Relaxed crystal structures

Ti3B4O6N4 (P312), relaxed in r2SCAN:
{"group": "P312", "cell": {"a": 5.058, "c": 8.46}, "sites": [["Ti", "1a", 0, 0, 0], ["Ti", "1c", "1/3", "2/3", 0], ["Ti", "1e", "2/3", "1/3", 0], ["O", "6l", 0.3333, 0, 0.1154], ["B", "1f", "2/3", "1/3", 0.5], ["B", "3k", 0.1667, 0.8333, 0.5], ["N", "1d", "1/3", "2/3", 0.5], ["N", "3k", 0.8333, 0.1667, 0.5]]}

Ti3B8O6N8 (P3), relaxed in r2SCAN:
{"group": "P3", "cell": {"a": 5.033, "c": 11.973}, "sites": [["Ti", "1a", 0, 0, 0.027], ["Ti", "1b", "1/3", "2/3", 0.9933], ["Ti", "1c", "2/3", "1/3", 0.9915], ["O", "3d", 0.3408, 0.0002, 0.0861], ["O", "3d", 0.6733, -0.0003, 0.9217], ["B", "1a", 0, 0, 0.3603], ["B", "3d", 0.0001, 0.4999, 0.3597], ["N", "1b", "1/3", "2/3", 0.3596], ["N", "3d", 0.3333, 0.1668, 0.3599], ["N", "1a", 0, 0, 0.6474], ["N", "3d", 0, 0.4999, 0.6476], ["B", "1b", "1/3", "2/3", 0.6474], ["B", "3d", 0.3332, 0.1667, 0.6475]]}

Ti3B8O6N8 (P-3), relaxed in r2SCAN:
{"group": "P-3", "cell": {"a": 5.033, "c": 11.858}, "sites": [["Ti", "1a", 0, 0, 0], ["Ti", "2d", "1/3", "2/3", 0.0208], ["O", "6g", 0.3372, 0.0084, 0.083], ["N", "2d", "1/3", "2/3", 0.3539], ["N", "6g", 0.8332, 0.1665, 0.3553], ["B", "2d", "1/3", "2/3", 0.6449], ["B", "6g", 0.1667, 0.8335, 0.355]]}

Ti3B8O6N8 (P-3), relaxed in r2SCANh:
{"group": "P-3", "cell": {"a": 5.026, "c": 11.906}, "sites": [["Ti", "1a", 0, 0, 0], ["Ti", "2d", "1/3", "2/3", 0.0199], ["O", "6g", 0.337, 0.008, 0.0821], ["N", "2d", "1/3", "2/3", 0.3542], ["N", "6g", 0.8332, 0.1665, 0.3556], ["B", "2d", "1/3", "2/3", 0.6446], ["B", "6g", 0.1667, 0.8335, 0.3552]]}

Ti3B8O6N8 (P-3), relaxed in r2SCAN:
{"group": "P-3", "cell": {"a": 5.021, "c": 23.333}, "sites": [["Ti", "2d", "1/3", "2/3", 0.0159], ["Ti", "2c", 0, 0, 0.1051], ["Ti", "2d", "1/3", "2/3", 0.8862], ["O", "6g", 0.3655, 0.341, 0.0465], ["O", "6g", 0.3218, 0.0166, 0.1416], ["B", "2d", "1/3", "2/3", 0.2781], ["B", "6g", 0.8336, 0.1666, 0.278], ["N", "2d", "1/3", "2/3", 0.7226], ["N", "6g", 0.1665, 0.8332, 0.2782], ["N", "2d", "1/3", "2/3", 0.4261], ["N", "6g", 0.8333, 0.1667, 0.426], ["B", "2d", "1/3", "2/3", 0.5739], ["B", "6g", 0.1667, 0.8333, 0.426]]}

Ti3B8O6N8 (P21), relaxed in r2SCAN:
{"group": "P2_1", "cell": {"a": 4.352, "b": 4.965, "c": 23.455, "beta": 92.1}, "sites": [["Ti", "2a", 0.2531, 0.75, 0.0158], ["Ti", "2a", 0.2712, 0.2499, 0.1069], ["Ti", "2a", 0.7759, 0.7498, 0.1308], ["O", "2a", 0.0237, 0.4227, 0.0326], ["O", "2a", 0.4891, 0.0772, 0.0326], ["O", "2a", 0.5041, 0.5707, 0.0863], ["O", "2a", 0.0301, 0.9291, 0.0862], ["O", "2a", 1.0311, 0.4569, 0.1529], ["O", "2a", 0.5293, 0.0427, 0.1529], ["N", "2a", 0.8001, 0.2629, 0.2808], ["N", "2a", 0.7994, 0.7629, 0.2765], ["N", "2a", 0.2996, 0.013, 0.28], ["N", "2a", 0.3005, 0.513, 0.2805], ["B", "2a", 0.1323, 0.2631, 0.2801], ["B", "2a", 0.1335, 0.7628, 0.2791], ["B", "2a", 0.6317, 0.0139, 0.2789], ["B", "2a", 0.6323, 0.512, 0.2796], ["B", "2a", 0.8204, 0.2575, 0.4265], ["B", "2a", 0.8204, 0.7575, 0.4266], ["B", "2a", 0.3204, 0.0075, 0.4265], ["B", "2a", 0.3204, 0.5075, 0.4265], ["N", "2a", 0.153, 0.2575, 0.4266], ["N", "2a", 0.1529, 0.7575, 0.4265], ["N", "2a", 0.653, 0.0075, 0.4266], ["N", "2a", 0.653, 0.5075, 0.4265]]}

Ti3B8O6N8 (P-1), relaxed in r2SCAN:
{"group": "P-1", "cell": {"a": 4.345, "b": 4.952, "c": 34.571, "alpha": 90.44, "beta": 87.89, "gamma": 90.32}, "sites": [["Ti", "1a", 0, 0, 0], ["Ti", "2i", 0.4615, 0.4754, 0.0445], ["Ti", "2i", 0.9499, -0.031, 0.0816], ["Ti", "2i", 0.4508, 0.4944, 0.1355], ["Ti", "2i", 0.945, 0.0004, 0.1629], ["O", "2i", 0.2833, 0.3193, 0.0009], ["O", "2i", 0.7677, 0.1705, 0.0427], ["O", "2i", 0.2002, 0.8209, 0.0422], ["O", "2i", 0.2589, 0.3271, 0.0861], ["O", "2i", 0.6869, 0.6802, 0.0855], ["O", "2i", 0.7419, 0.1802, 0.1274], ["O", "2i", 0.175, 0.8218, 0.1275], ["O", "2i", 0.2238, 0.2989, 0.1707], ["O", "2i", 0.667, 0.7088, 0.1701], ["N", "2i", 0.9128, -0.0079, 0.2455], ["N", "2i", 0.9107, 0.4921, 0.2517], ["N", "2i", 0.4115, 0.2416, 0.252], ["N", "2i", 0.4102, 0.742, 0.2511], ["B", "2i", 0.2463, -0.0083, 0.2496], ["B", "2i", 0.2434, 0.4913, 0.251], ["B", "2i", 0.7429, 0.2434, 0.2502], ["B", "2i", 0.7424, 0.7395, 0.249], ["B", "2i", 0.8763, -0.0058, 0.3503], ["B", "2i", 0.8764, 0.4942, 0.3502], ["B", "2i", 0.3764, 0.2443, 0.3502], ["B", "2i", 0.3764, 0.7442, 0.3502], ["N", "2i", 0.2088, -0.0061, 0.3502], ["N", "2i", 0.2088, 0.4939, 0.3502], ["N", "2i", 0.7089, 0.2438, 0.3502], ["N", "2i", 0.7089, 0.7439, 0.3502], ["N", "2i", 0.8512, 0.0022, 0.45], ["N", "2i", 0.8512, 0.5022, 0.45], ["N", "2i", 0.3512, 0.2522, 0.45], ["N", "2i", 0.3512, 0.7522, 0.45], ["B", "2i", 0.1837, 0.0018, 0.45], ["B", "2i", 0.1837, 0.5018, 0.45], ["B", "2i", 0.6837, 0.2518, 0.45], ["B", "2i", 0.6837, 0.7518, 0.45]]}
